Relaxed structures: P6/mmm LaCu2(10-11) on Pmc21 AlInN2(010) [wurtzite (10-10)]

3 cells of LaCu2(10-11) on 4 of AlInN2(010), with [1-10-1] along [20-1]; the film is strained by +2.4% and +0.4% in the plane and −1.8% along its normal. The learned potential PET-MAD placed the film on the substrate, for up to three pairs of terminations. DFT then relaxed up to 6 Å on each side of the interface, with the rest of the substrate held and the rest of the film rigid, and the same atoms of each slab alone.

The strained slab of P6/mmm LaCu2(10-11) alone (30 Cu and 15 La atoms), relaxed in r2SCAN+rVV10:
45
Lattice="6.5761 5.3682 0 -6.5761 5.3682 0 0 0 24" pbc="T T F"
Cu -0.82 3.022 6.706
Cu 3.564 3.023 6.705
Cu 1.372 8.391 6.705
La -5.203 6.216 6.823
La -0.82 6.216 6.823
La 3.564 6.217 6.823
Cu -3.012 3.941 7.267
Cu 1.372 3.94 7.268
Cu -0.82 9.309 7.267
Cu -3.012 5.903 8.826
Cu 1.372 5.903 8.826
Cu 5.756 5.903 8.826
La -0.82 3.587 9.481
La 3.564 3.588 9.481
La 1.372 8.956 9.481
Cu 1.372 1.3 9.77
Cu -0.82 6.668 9.771
Cu 3.564 6.668 9.771
Cu -3.012 2.994 11.569
Cu 1.372 2.994 11.569
Cu -0.82 8.362 11.569
La -0.82 0.733 12.001
La -3.012 6.101 12.001
La 1.372 6.101 12.001
Cu -0.82 3.841 12.432
Cu 3.564 3.841 12.432
Cu 1.372 9.209 12.432
Cu -5.202 5.564 14.238
Cu -0.818 5.564 14.238
Cu 3.566 5.564 14.238
La -3.011 3.332 14.517
La 1.373 3.332 14.517
La -0.819 8.7 14.517
Cu -0.818 1.045 15.148
Cu -3.01 6.413 15.148
Cu 1.374 6.413 15.148
Cu -0.827 3.038 16.709
Cu 3.557 3.038 16.709
Cu 1.365 8.406 16.709
La -5.21 6.157 17.182
La -0.825 6.157 17.182
La 3.559 6.157 17.182
Cu -3.02 3.974 17.312
Cu 1.364 3.974 17.312
Cu -0.828 9.342 17.312
